Relaxed structures from a DFT study of the etch step (*Ge)2(*SiH)GeH + HF(g) → (*Ge)2GeHF + *SiH2 (HF breaking the Ge-Si dimer bond) on Si0.5Ge0.5(100)-(2×1), with one H on each dimer atom

They can include metastable forms and reference structures, such as a clean host or a free molecule. Learned potentials proposed many of the starting structures, and made any amorphous part.

A slab (FGe28H25Si28), relaxed in r2SCAN+rVV10 with the first 32 atoms held:
82
Lattice="11.0667 0 0 0 11.0667 0 0 0 25" pbc="T T F"
H 3.598 0.842 6.015
H 9.121 0.841 6.006
H 4.704 1.916 6.021
H 10.257 1.954 6.036
H 0.807 3.582 6.037
H 6.372 3.599 6.017
H 1.93 4.685 6.029
H 7.483 4.721 6.046
H 9.133 6.326 6.044
H 3.584 6.371 6
H 4.724 7.488 6.036
H 10.237 7.505 6.044
H 0.831 9.102 6.049
H 6.342 9.119 6.042
H 1.928 10.234 6.017
H 7.467 10.225 6.018
Ge 2.767 0 6.959
Ge 8.3 0 6.959
Si 0 2.767 6.959
Ge 5.533 2.767 6.959
Ge 2.767 5.533 6.959
Si 8.3 5.533 6.959
Si 0 8.3 6.959
Si 5.533 8.3 6.959
Si 1.383 1.383 8.343
Ge 6.917 1.383 8.343
Si 4.15 4.15 8.343
Ge 9.683 4.15 8.343
Si 1.383 6.917 8.343
Si 6.917 6.917 8.343
Ge 4.15 9.683 8.343
Ge 9.683 9.683 8.343
Si 2.744 2.799 9.673
Si 0.032 5.519 9.704
Ge 5.528 5.538 9.724
Ge 2.754 8.278 9.741
Si 8.266 8.283 9.688
Si 5.542 11.066 9.714
Ge 11.065 0.045 9.759
Ge 8.335 2.738 9.788
Ge 4.146 1.412 11.031
Ge 9.639 6.874 11.034
Si 1.371 4.128 11.09
Si 6.935 4.165 11.056
Si 1.397 9.703 11.054
Ge 6.903 9.663 11.12
Si 9.717 1.396 11.23
Ge 4.157 6.923 11.228
Ge 5.575 2.825 12.433
Si 8.231 5.507 12.425
Ge 11.052 8.322 12.361
Si 2.772 11.063 12.356
Si 0.07 2.772 12.542
Ge 2.702 5.475 12.587
Si 5.548 8.339 12.608
Ge 8.331 11.02 12.595
Si 1.462 1.292 13.817
Ge 9.687 4.226 13.848
Si 4.081 9.779 13.83
Ge 6.833 1.373 13.928
Si 6.95 6.881 13.857
Ge 1.282 6.979 13.918
Si 9.778 9.604 13.904
Ge 4.192 4.11 13.962
Si 4.979 0.452 15.126
Si 10.524 6.058 15.148
Ge 8.792 7.788 15.125
Ge 2.262 8.873 15.107
Si 0.511 10.589 15.057
Ge 3.252 2.187 15.151
Ge 8.481 2.61 15.211
Si 5.448 5.7 15.233
H 4.46 6.708 15.721
H 9.48 1.633 15.863
H 6.105 5.086 16.411
H 5.333 0.035 16.513
H 10.868 5.663 16.544
H 0.182 10.986 16.457
H 2.819 2.513 16.588
F 7.768 3.414 16.603
H 8.385 8.166 16.556
H 2.654 8.542 16.555
